Relaxed structures: P6/mmm BaAg5(0001) on C2/m Ni3Sn4(100)

4 cells of BaAg5(0001) on 6 of Ni3Sn4(100), with [1-100] along [001]; the film is strained by +4.0% and +3.1% in the plane and −3.2% along its normal. The learned potential PET-MAD placed the film on the substrate, for up to three pairs of terminations. DFT then relaxed up to 6 Å on each side of the interface, with the rest of the substrate held and the rest of the film rigid, and the same atoms of each slab alone.

The interface (60 Ag, 12 Ba, 36 Ni and 48 Sn atoms), relaxed in r2SCAN+rVV10:
156
Lattice="0 10.401 0 -12.1219 0 0 0 0 38.4" pbc="T T F"
Sn -10.104 0.593 7.669
Sn -6.063 0.593 7.669
Sn -2.023 0.593 7.669
Sn -10.104 5.794 7.669
Sn -6.063 5.794 7.669
Sn -2.023 5.794 7.669
Sn -8.085 3.583 8.604
Sn -4.044 3.583 8.604
Sn -0.004 3.583 8.604
Sn -8.085 8.783 8.604
Sn -4.044 8.783 8.604
Sn -0.004 8.783 8.604
Ni -8.085 1.033 9.388
Ni -4.044 1.033 9.388
Ni -0.004 1.033 9.388
Ni -8.085 6.234 9.388
Ni -4.044 6.234 9.388
Ni -0.004 6.234 9.388
Ni -10.102 4.712 10.121
Ni -6.061 4.712 10.121
Ni -2.021 4.712 10.121
Ni -10.102 9.912 10.121
Ni -6.061 9.912 10.121
Ni -2.021 9.912 10.121
Sn -10.104 2.146 10.568
Sn -6.064 2.146 10.568
Sn -2.023 2.146 10.568
Sn -10.104 7.347 10.568
Sn -6.064 7.347 10.568
Sn -2.023 7.347 10.568
Sn -8.082 4.986 11.737
Sn -4.042 4.986 11.737
Sn -0.001 4.986 11.737
Sn -8.082 10.187 11.737
Sn -4.042 10.187 11.737
Sn -0.001 10.187 11.737
Ni -10.102 3.622 12.614
Ni -6.062 3.622 12.614
Ni -2.021 3.622 12.614
Ni -10.102 8.822 12.614
Ni -6.062 8.822 12.614
Ni -2.021 8.822 12.614
Sn -0.01 2.219 13.445
Sn -4.032 7.42 13.446
Sn -8.06 2.223 13.471
Sn -4.057 2.232 13.499
Sn -12.107 7.433 13.5
Sn -8.104 7.424 13.471
Sn -6.055 5.133 14.61
Sn -10.101 5.161 14.615
Sn -2.021 5.151 14.598
Sn -10.11 10.333 14.61
Sn -6.062 10.361 14.615
Sn -2.021 10.351 14.599
Ni -10.089 2.585 15.103
Ni -6.074 7.785 15.103
Ni -2.047 2.603 15.169
Ni -1.995 7.805 15.171
Ni -6.051 2.593 15.26
Ni -10.115 7.793 15.262
Ni -0.016 1.073 15.816
Ni -4.025 6.275 15.816
Ni -8.062 1.084 15.858
Ni -4.05 1.067 15.882
Ni -12.114 6.266 15.883
Ni -8.102 6.285 15.859
Sn -12.109 3.651 16.441
Sn -4.054 8.854 16.443
Sn -8.095 3.704 16.521
Sn -8.069 8.902 16.519
Sn -4.038 3.748 16.63
Sn -0.006 8.949 16.633
Sn -10.104 1.43 17.442
Sn -6.057 6.633 17.444
Sn -2.043 1.401 17.502
Sn -1.999 6.595 17.5
Sn -6.022 1.408 17.66
Sn -10.148 6.607 17.665
Ni -8.058 0.187 18.349
Ni -12.102 5.163 18.332
Ni -8.106 5.394 18.348
Ni -4.066 10.374 18.329
Ni -0.018 0.335 18.464
Ni -4.02 5.53 18.465
Ag -8.078 2.954 19.417
Ag -2.082 3.819 19.444
Ag -8.072 8.147 19.415
Ag -1.954 9.022 19.42
Ag -11.342 2.991 19.57
Ag -4.948 3.3 19.559
Ag -4.805 8.189 19.568
Ag -11.203 8.513 19.568
Ag -9.912 0.568 20.055
Ag -2.902 1.195 20.136
Ag -6.244 5.759 20.052
Ag -1.132 6.412 20.128
Ba -6.427 0.569 21.371
Ba -9.71 5.77 21.375
Ag -0.566 4.214 21.793
Ag -3.445 9.395 21.795
Ag -9.451 2.549 21.87
Ag -6.648 3.842 21.87
Ag -6.685 7.75 21.865
Ag -9.479 9.048 21.865
Ag -3.628 2.846 22.013
Ag -0.395 8.037 22.021
Ba -0.404 0.847 22.07
Ba -3.618 6.045 22.071
Ag -9.503 0.731 24.023
Ag -3.546 0.806 24.017
Ag -11.076 3.429 24.035
Ag -6.633 5.932 24.023
Ag -0.465 6.006 24.024
Ag -5.062 8.629 24.036
Ag -8.099 3.359 24.137
Ag -1.968 3.425 24.12
Ag -8.037 8.555 24.136
Ag -2.046 8.624 24.126
Ag -5.136 3.355 24.169
Ag -10.995 8.557 24.165
Ba -6.551 0.79 26.291
Ba -0.491 0.79 26.291
Ag -9.582 2.524 26.291
Ag -3.521 2.524 26.291
Ag -6.551 4.257 26.291
Ag -0.491 4.257 26.291
Ba -9.582 5.991 26.291
Ba -3.521 5.991 26.291
Ag -6.551 7.724 26.291
Ag -0.491 7.724 26.291
Ag -9.582 9.458 26.291
Ag -3.521 9.458 26.291
Ag -9.585 0.79 28.497
Ag -3.525 0.79 28.497
Ag -11.096 3.39 28.505
Ag -8.067 3.393 28.503
Ag -5.035 3.39 28.505
Ag -2.006 3.393 28.503
Ag -6.555 5.99 28.497
Ag -0.494 5.99 28.497
Ag -11.097 8.594 28.503
Ag -8.066 8.591 28.505
Ag -5.036 8.594 28.503
Ag -2.005 8.591 28.505
Ag -9.582 2.522 30.696
Ag -3.521 2.522 30.696
Ag -6.549 4.273 30.702
Ag -0.488 4.273 30.702
Ag -6.551 7.722 30.696
Ag -0.49 7.722 30.696
Ag -9.58 9.474 30.702
Ag -3.519 9.474 30.702
Ba -6.55 0.795 30.77
Ba -0.489 0.795 30.77
Ba -9.58 5.996 30.77
Ba -3.519 5.996 30.77

The strained slab of P6/mmm BaAg5(0001) alone (60 Ag and 12 Ba atoms), relaxed in r2SCAN+rVV10:
72
Lattice="0 10.401 0 -12.1219 0 0 0 0 25.6" pbc="T T F"
Ag -9.58 0.769 7.283
Ag -3.519 0.769 7.283
Ag -11.095 3.37 7.292
Ag -8.065 3.37 7.292
Ag -5.034 3.37 7.292
Ag -2.004 3.37 7.292
Ag -6.55 5.97 7.283
Ag -0.489 5.97 7.283
Ag -11.095 8.571 7.292
Ag -8.064 8.57 7.292
Ag -5.035 8.571 7.292
Ag -2.003 8.57 7.292
Ba -6.549 0.769 9.222
Ba -0.488 0.769 9.222
Ba -9.58 5.97 9.222
Ba -3.519 5.97 9.222
Ag -9.58 2.501 9.45
Ag -3.519 2.501 9.45
Ag -6.549 4.237 9.45
Ag -0.488 4.237 9.45
Ag -6.55 7.702 9.45
Ag -0.488 7.702 9.45
Ag -9.579 9.437 9.45
Ag -3.518 9.437 9.45
Ag -9.579 0.768 11.625
Ag -3.518 0.768 11.625
Ag -11.094 3.369 11.621
Ag -8.064 3.369 11.62
Ag -5.033 3.369 11.621
Ag -2.003 3.369 11.62
Ag -6.548 5.968 11.625
Ag -0.487 5.968 11.625
Ag -11.094 8.569 11.62
Ag -8.063 8.569 11.621
Ag -5.033 8.569 11.62
Ag -2.002 8.569 11.621
Ba -6.547 0.767 13.834
Ba -0.486 0.767 13.834
Ag -9.578 2.501 13.834
Ag -3.517 2.501 13.834
Ag -6.547 4.234 13.834
Ag -0.486 4.234 13.834
Ba -9.578 5.968 13.834
Ba -3.517 5.968 13.834
Ag -6.547 7.701 13.834
Ag -0.486 7.701 13.834
Ag -9.578 9.435 13.834
Ag -3.517 9.435 13.834
Ag -9.581 0.767 16.04
Ag -3.52 0.767 16.04
Ag -11.092 3.367 16.048
Ag -8.062 3.37 16.046
Ag -5.031 3.367 16.048
Ag -2.001 3.37 16.046
Ag -6.551 5.967 16.04
Ag -0.49 5.967 16.04
Ag -11.093 8.571 16.046
Ag -8.061 8.567 16.048
Ag -5.032 8.571 16.046
Ag -2 8.567 16.048
Ag -9.577 2.499 18.239
Ag -3.516 2.499 18.239
Ag -6.545 4.25 18.245
Ag -0.484 4.25 18.245
Ag -6.547 7.699 18.239
Ag -0.486 7.699 18.239
Ag -9.575 9.45 18.245
Ag -3.514 9.45 18.245
Ba -6.545 0.772 18.312
Ba -0.484 0.772 18.312
Ba -9.576 5.973 18.312
Ba -3.515 5.973 18.312

The interface (60 Ag, 12 Ba, 36 Ni and 48 Sn atoms), relaxed in r2SCAN+rVV10:
156
Lattice="0 10.401 0 -12.1219 0 0 0 0 38.4" pbc="T T F"
Sn -10.104 0.593 7.411
Sn -6.063 0.593 7.411
Sn -2.023 0.593 7.411
Sn -10.104 5.794 7.411
Sn -6.063 5.794 7.411
Sn -2.023 5.794 7.411
Sn -8.085 3.583 8.346
Sn -4.044 3.583 8.346
Sn -0.004 3.583 8.346
Sn -8.085 8.783 8.346
Sn -4.044 8.783 8.346
Sn -0.004 8.783 8.346
Ni -8.085 1.033 9.13
Ni -4.044 1.033 9.13
Ni -0.004 1.033 9.13
Ni -8.085 6.234 9.13
Ni -4.044 6.234 9.13
Ni -0.004 6.234 9.13
Ni -10.102 4.712 9.863
Ni -6.061 4.712 9.863
Ni -2.021 4.712 9.863
Ni -10.102 9.912 9.863
Ni -6.061 9.912 9.863
Ni -2.021 9.912 9.863
Sn -10.104 2.146 10.31
Sn -6.064 2.146 10.31
Sn -2.023 2.146 10.31
Sn -10.104 7.347 10.31
Sn -6.064 7.347 10.31
Sn -2.023 7.347 10.31
Sn -8.082 4.986 11.479
Sn -4.042 4.986 11.479
Sn -0.001 4.986 11.479
Sn -8.082 10.187 11.479
Sn -4.042 10.187 11.479
Sn -0.001 10.187 11.479
Ni -10.102 3.622 12.356
Ni -6.062 3.622 12.356
Ni -2.021 3.622 12.356
Ni -10.102 8.822 12.356
Ni -6.062 8.822 12.356
Ni -2.021 8.822 12.356
Sn -8.094 2.233 13.198
Sn -4.02 2.234 13.22
Sn -0.012 2.231 13.239
Sn -8.079 7.427 13.191
Sn -4.021 7.423 13.229
Sn -0.013 7.424 13.227
Sn -6.053 10.337 14.343
Sn -10.106 5.114 14.362
Sn -6.031 5.139 14.356
Sn -2.025 5.105 14.387
Sn -10.141 10.333 14.356
Sn -1.998 10.309 14.378
Ni -6.065 2.597 14.825
Ni -10.095 2.582 14.935
Ni -10.096 7.78 14.861
Ni -6.057 7.812 14.879
Ni -2.035 2.565 14.998
Ni -2.007 7.747 14.974
Ni -8.104 1.073 15.529
Ni -8.061 6.269 15.528
Ni -4.033 1.058 15.553
Ni -0.009 1.054 15.605
Ni -12.117 6.245 15.582
Ni -4.023 6.262 15.605
Sn -0.01 3.645 16.32
Sn -8.049 3.721 16.345
Sn -8.129 8.922 16.297
Sn -3.985 8.869 16.304
Sn -4.067 3.679 16.381
Sn -12.119 8.817 16.355
Sn -6.083 1.413 17.124
Sn -10.048 6.557 17.188
Sn -6.099 6.787 17.22
Sn -10.043 1.45 17.298
Sn -2.133 1.287 17.375
Sn -1.936 6.383 17.391
Ni -12.088 0.259 17.982
Ni -4.239 0.14 18.11
Ni -8.017 0.242 18.106
Ni -11.925 5.301 18.132
Ni -7.996 5.496 18.127
Ni -4.179 5.522 18.067
Ba -6.407 3.3 19.946
Ag -9.74 4.952 19.895
Ag -6.196 10.24 19.909
Ag -9.315 1.431 20.029
Ag -3.414 1.565 20.046
Ba -0.308 2.966 20.034
Ag -6.261 6.551 19.973
Ba -9.28 8.437 19.978
Ba -3.299 8.352 20.016
Ag -0.269 6.771 20.088
Ag -3.219 4.718 20.165
Ag -0.254 9.806 20.232
Ag -7.936 5.773 22.084
Ag -6.312 8.378 22.147
Ag -4.797 0.546 22.238
Ag -7.804 0.561 22.174
Ag -9.424 3.209 22.178
Ag -4.792 5.783 22.229
Ag -1.815 0.531 22.274
Ag -10.86 0.573 22.265
Ag -3.239 3.112 22.346
Ag -10.932 5.747 22.27
Ag -1.757 5.729 22.303
Ag -0.319 8.289 22.423
Ag -9.309 1.435 24.404
Ba -6.327 3.15 24.448
Ag -9.316 4.906 24.407
Ag -6.392 6.601 24.371
Ba -9.369 8.36 24.447
Ag -6.348 10.085 24.408
Ag -3.327 1.375 24.468
Ba -0.258 3.145 24.45
Ag -3.335 4.898 24.452
Ag -0.259 6.557 24.502
Ba -3.322 8.335 24.454
Ag -0.263 10.125 24.46
Ag -10.879 0.544 26.638
Ag -7.848 0.544 26.638
Ag -4.818 0.544 26.638
Ag -1.787 0.544 26.638
Ag -9.364 3.145 26.638
Ag -3.302 3.145 26.638
Ag -10.879 5.745 26.638
Ag -7.848 5.745 26.638
Ag -4.818 5.745 26.638
Ag -1.787 5.745 26.638
Ag -6.333 8.345 26.638
Ag -0.272 8.345 26.638
Ag -9.36 1.418 28.819
Ag -3.299 1.418 28.819
Ag -9.363 4.88 28.818
Ag -3.302 4.88 28.818
Ag -6.33 6.618 28.819
Ag -0.269 6.618 28.819
Ag -6.332 10.081 28.818
Ag -0.271 10.081 28.818
Ba -6.333 3.146 28.987
Ba -0.272 3.146 28.987
Ba -9.363 8.346 28.987
Ba -3.302 8.346 28.987
Ag -10.882 0.548 30.978
Ag -7.851 0.548 30.978
Ag -4.821 0.548 30.978
Ag -1.791 0.548 30.978
Ag -9.367 3.15 30.986
Ag -3.306 3.15 30.986
Ag -10.882 5.749 30.978
Ag -7.851 5.748 30.978
Ag -4.821 5.749 30.978
Ag -1.791 5.748 30.978
Ag -6.336 8.35 30.986
Ag -0.275 8.35 30.986

The strained slab of P6/mmm BaAg5(0001) alone (60 Ag and 12 Ba atoms), relaxed in r2SCAN+rVV10:
72
Lattice="0 10.401 0 -12.1219 0 0 0 0 25.6" pbc="T T F"
Ba -6.633 3.156 7.262
Ba -0.551 3.151 7.282
Ba -9.051 8.351 7.26
Ba -3.012 8.355 7.282
Ag -9.707 1.466 7.431
Ag -3.66 1.503 7.432
Ag -9.712 4.836 7.43
Ag -3.656 4.805 7.432
Ag -12.028 6.701 7.432
Ag -5.973 6.67 7.43
Ag -12.025 10.002 7.432
Ag -5.977 10.039 7.431
Ag -7.842 0.552 9.496
Ag -1.782 0.551 9.494
Ag -7.843 5.752 9.495
Ag -1.782 5.752 9.494
Ag -9.33 3.152 9.622
Ag -3.254 3.151 9.636
Ag -6.356 8.351 9.622
Ag -0.31 8.352 9.636
Ag -4.802 0.541 9.744
Ag -10.885 0.562 9.744
Ag -10.878 5.749 9.744
Ag -4.807 5.753 9.744
Ag -9.263 1.415 11.814
Ag -3.202 1.413 11.819
Ba -6.255 3.149 11.843
Ag -9.263 4.883 11.815
Ag -3.202 4.885 11.819
Ag -6.423 6.616 11.815
Ag -0.362 6.614 11.818
Ba -9.43 8.351 11.842
Ag -6.422 10.084 11.815
Ag -0.362 10.086 11.819
Ba -0.195 3.151 11.851
Ba -3.368 8.35 11.851
Ag -10.873 0.547 14.035
Ag -7.842 0.547 14.035
Ag -4.812 0.547 14.035
Ag -1.781 0.547 14.035
Ag -9.358 3.148 14.035
Ag -3.297 3.148 14.035
Ag -10.873 5.748 14.035
Ag -7.842 5.748 14.035
Ag -4.812 5.748 14.035
Ag -1.781 5.748 14.035
Ag -6.327 8.348 14.035
Ag -0.266 8.348 14.035
Ag -9.354 1.421 16.217
Ag -3.293 1.421 16.217
Ag -9.357 4.884 16.215
Ag -3.296 4.884 16.215
Ag -6.324 6.621 16.217
Ag -0.263 6.621 16.217
Ag -6.326 10.084 16.215
Ag -0.265 10.084 16.215
Ba -6.327 3.149 16.384
Ba -0.266 3.149 16.384
Ba -9.357 8.35 16.384
Ba -3.296 8.35 16.384
Ag -10.876 0.551 18.375
Ag -7.846 0.551 18.376
Ag -4.815 0.551 18.375
Ag -1.785 0.551 18.376
Ag -9.361 3.153 18.383
Ag -3.3 3.153 18.383
Ag -10.876 5.752 18.376
Ag -7.846 5.751 18.375
Ag -4.815 5.752 18.376
Ag -1.785 5.751 18.375
Ag -6.33 8.354 18.383
Ag -0.27 8.354 18.383

The interface (60 Ag, 12 Ba, 36 Ni and 48 Sn atoms), relaxed in r2SCAN+rVV10:
156
Lattice="0 10.401 0 -12.1219 0 0 0 0 38.4" pbc="T T F"
Sn -8.084 3.752 7.677
Sn -4.043 3.752 7.677
Sn -0.003 3.752 7.677
Sn -8.084 8.953 7.677
Sn -4.043 8.953 7.677
Sn -0.003 8.953 7.677
Ni -8.081 1.063 8.462
Ni -4.041 1.063 8.462
Ni 0 1.063 8.462
Ni -8.081 6.263 8.462
Ni -4.041 6.263 8.462
Ni 0 6.263 8.462
Ni -10.104 4.776 9.133
Ni -6.063 4.776 9.133
Ni -2.022 4.776 9.133
Ni -10.104 9.976 9.133
Ni -6.063 9.976 9.133
Ni -2.022 9.976 9.133
Sn -10.104 2.205 9.429
Sn -6.063 2.205 9.429
Sn -2.022 2.205 9.429
Sn -10.104 7.406 9.429
Sn -6.063 7.406 9.429
Sn -2.022 7.406 9.429
Sn -8.082 4.99 10.748
Sn -4.041 4.99 10.748
Sn -0.001 4.99 10.748
Sn -8.082 10.19 10.748
Sn -4.041 10.19 10.748
Sn -0.001 10.19 10.748
Ni -10.101 3.611 11.582
Ni -6.061 3.611 11.582
Ni -2.02 3.611 11.582
Ni -10.101 8.811 11.582
Ni -6.061 8.811 11.582
Ni -2.02 8.811 11.582
Sn -8.081 2.22 12.389
Sn -4.041 2.22 12.389
Sn 0 2.22 12.389
Sn -8.081 7.42 12.389
Sn -4.041 7.42 12.389
Sn 0 7.42 12.389
Sn -10.111 5.149 13.588
Sn -6.042 5.142 13.574
Sn -1.997 5.127 13.603
Sn -10.123 10.328 13.603
Sn -6.078 10.343 13.574
Sn -2.01 10.349 13.588
Ni -10.113 2.514 14.058
Ni -6.075 2.541 14.053
Ni -2.011 2.539 14.082
Ni -10.11 7.739 14.082
Ni -6.045 7.742 14.053
Ni -2.008 7.715 14.059
Ni -8.123 1.056 14.898
Ni -4.047 1.094 14.877
Ni -0.017 1.061 14.947
Ni -12.102 6.262 14.948
Ni -8.073 6.295 14.877
Ni -3.997 6.256 14.898
Sn -12.085 3.637 15.431
Sn -8.098 3.67 15.357
Sn -4.051 3.66 15.438
Sn -0.035 8.838 15.431
Sn -8.068 8.86 15.437
Sn -4.021 8.871 15.358
Sn -6.125 1.366 16.478
Sn -5.993 6.567 16.478
Sn -10.137 1.257 16.597
Sn -2.038 1.455 16.603
Sn -1.981 6.457 16.596
Sn -10.079 6.655 16.606
Ni -4.095 0.076 17.293
Ni -8.021 5.276 17.291
Ni -11.981 5.128 17.409
Ni -4.03 5.13 17.448
Ni -8.087 10.329 17.447
Ni -0.135 10.33 17.408
Sn -9.74 3.72 18.123
Sn -6.222 3.799 18.117
Sn -2.374 8.922 18.123
Sn -5.894 9 18.117
Sn -1.84 3.861 18.405
Sn -10.273 9.063 18.406
Ag -6.001 1.268 19.44
Ag -6.093 6.468 19.438
Ag -3.008 1.305 19.53
Ag 0.001 1.686 19.505
Ag -9.089 6.506 19.532
Ag -12.103 6.888 19.503
Ag -9.084 1.355 19.632
Ag -3.016 6.551 19.631
Ag -4.205 3.978 19.895
Ag -7.907 9.182 19.896
Ag -11.513 4.311 19.989
Ag -0.597 9.511 19.988
Ba -7.69 4.002 21.496
Ba -4.412 9.201 21.493
Ag -7.401 0.688 21.849
Ag -4.61 2.118 21.835
Ag -10.673 2.36 21.834
Ag -4.699 5.888 21.85
Ag -7.486 7.321 21.834
Ag -1.427 7.559 21.835
Ag -1.514 0.79 21.903
Ag -10.587 5.991 21.902
Ba -1.698 4.14 22.146
Ba -10.406 9.341 22.147
Ag -9.033 1.56 24.021
Ag -10.603 4.12 24.032
Ag -4.639 4.067 24.013
Ag -3.066 6.76 24.022
Ag -7.46 9.268 24.013
Ag -1.495 9.32 24.032
Ag -12.103 1.53 24.103
Ag -6.045 1.475 24.101
Ag -3.075 1.46 24.087
Ag -12.118 6.729 24.104
Ag -9.023 6.66 24.085
Ag -6.054 6.676 24.101
Ag -7.565 0.632 26.266
Ag -1.504 0.632 26.266
Ag -10.595 2.365 26.266
Ag -4.534 2.365 26.266
Ba -7.565 4.099 26.266
Ba -1.504 4.099 26.266
Ag -10.595 5.832 26.266
Ag -4.534 5.832 26.266
Ag -7.565 7.566 26.266
Ag -1.504 7.566 26.266
Ba -10.595 9.299 26.266
Ba -4.534 9.299 26.266
Ag -12.11 1.501 28.478
Ag -9.079 1.498 28.48
Ag -6.049 1.501 28.478
Ag -3.018 1.498 28.48
Ag -10.598 4.098 28.473
Ag -4.537 4.098 28.473
Ag -12.109 6.698 28.48
Ag -9.08 6.702 28.478
Ag -6.048 6.698 28.48
Ag -3.019 6.702 28.478
Ag -7.568 9.299 28.473
Ag -1.507 9.299 28.473
Ag -7.564 0.63 30.672
Ag -1.503 0.63 30.672
Ag -10.593 2.381 30.677
Ag -4.532 2.381 30.677
Ba -7.563 4.104 30.745
Ba -1.502 4.104 30.745
Ag -10.595 5.83 30.672
Ag -4.534 5.83 30.672
Ag -7.562 7.581 30.677
Ag -1.502 7.581 30.677
Ba -10.593 9.304 30.745
Ba -4.532 9.304 30.745
